Relaxed surfaces of ZrHfO4 (P2/c)

Miller indices refer to the conventional cell with roughly a = 5.7 Å, b = 5.7 Å, c = 6.0 Å, beta = 118.1°. A slab's termination, or an adsorbate's site, needn't be the most stable one. Unless it was free, the lattice is the bulk crystal's, which may come from another functional.

A (11-1) slab with F added as an adsorbate (FHf4O16Zr4, net moment 1 μB), relaxed in r2SCAN with the first 12 atoms held:
25
Lattice="6.0181 0 0 2.6668 7.5503 0 0 0 21.202" pbc="T T F"
O 5.128 1.366 6.303
O 6.424 5.17 6.303
O 3.626 4.036 7.043
O 2.278 0.247 7.062
Zr 3.511 1.946 7.221
Hf 4.817 5.727 7.256
O 1.487 2.652 7.686
Zr 1.682 4.711 7.746
O 2.827 6.438 7.703
Hf 0.369 0.932 7.774
O 4.564 1.574 8.838
O 5.871 5.355 8.844
O 2.128 4.55 9.837
O 0.746 0.766 10.062
Hf 4.892 1.444 10.842
O 5.14 3.472 10.878
Zr 6.295 5.166 10.946
O 6.483 7.248 10.99
Hf 3.169 4.177 11.446
O 3.078 2.126 11.644
O 4.382 5.811 11.684
Zr 1.999 0.322 11.884
O 6.184 1.122 12.349
O 7.559 4.711 12.379
F 2.423 0.189 13.74

A (11-1) slab with F added as an adsorbate (FHf4O16Zr4, net moment 1 μB), relaxed in r2SCAN with the first 12 atoms held:
25
Lattice="6.0181 0 0 2.6668 7.5503 0 0 0 21.202" pbc="T T F"
O 5.128 1.366 6.303
O 6.424 5.17 6.303
O 3.626 4.036 7.043
O 2.278 0.247 7.062
Zr 3.511 1.946 7.221
Hf 4.817 5.727 7.256
O 1.487 2.652 7.686
Zr 1.682 4.711 7.746
O 2.827 6.438 7.703
Hf 0.369 0.932 7.774
O 4.564 1.574 8.838
O 5.871 5.355 8.844
O 0.731 0.805 9.854
O 2.189 4.487 9.903
Hf 4.87 1.456 10.93
O 6.42 7.281 10.944
O 5.077 3.495 11.032
Zr 6.188 5.225 10.98
Zr 1.738 0.439 11.507
O 2.968 2.11 11.665
O 4.306 5.91 11.692
Hf 3.25 4.14 12.06
O 6.115 0.999 12.385
O 7.459 4.838 12.39
F 3.867 3.908 13.832

A (11-1) slab with F added as an adsorbate (FHf4O16Zr4, net moment 1 μB), relaxed in HSE06+D4 with the first 12 atoms held:
25
Lattice="6.0181 0 0 2.6668 7.5503 0 0 0 21.202" pbc="T T F"
O 5.128 1.366 6.303
O 6.424 5.17 6.303
O 3.626 4.036 7.043
O 2.278 0.247 7.062
Zr 3.511 1.946 7.221
Hf 4.817 5.727 7.256
O 1.487 2.652 7.686
Zr 1.682 4.711 7.746
O 2.827 6.438 7.703
Hf 0.369 0.932 7.774
O 4.564 1.574 8.838
O 5.871 5.355 8.844
O 2.118 4.561 9.815
O 0.736 0.789 10.06
Hf 4.897 1.454 10.827
O 5.158 3.477 10.904
Zr 6.302 5.175 10.925
O 6.493 7.25 10.97
Hf 3.173 4.185 11.412
O 3.06 2.135 11.559
O 4.387 5.827 11.611
Zr 2.008 0.328 11.801
O 7.573 4.723 12.343
O 6.174 1.071 12.353
F 2.439 0.228 13.654

A (11-1) slab with F added as an adsorbate (FHf4O16Zr4, net moment 1 μB), relaxed in HSE06+D4 with the first 12 atoms held:
25
Lattice="6.0181 0 0 2.6668 7.5503 0 0 0 21.202" pbc="T T F"
O 5.128 1.366 6.303
O 6.424 5.17 6.303
O 3.626 4.036 7.043
O 2.278 0.247 7.062
Zr 3.511 1.946 7.221
Hf 4.817 5.727 7.256
O 1.487 2.652 7.686
Zr 1.682 4.711 7.746
O 2.827 6.438 7.703
Hf 0.369 0.932 7.774
O 4.564 1.574 8.838
O 5.871 5.355 8.844
O 0.725 0.81 9.851
O 2.202 4.491 9.875
Hf 4.853 1.463 10.922
O 6.393 7.293 10.932
O 5.048 3.509 11.03
Zr 6.15 5.245 10.974
Zr 1.727 0.45 11.496
O 2.956 2.115 11.661
O 4.295 5.921 11.688
Hf 3.241 4.143 12.073
O 7.442 4.834 12.337
O 6.108 1.003 12.364
F 3.834 3.924 13.853
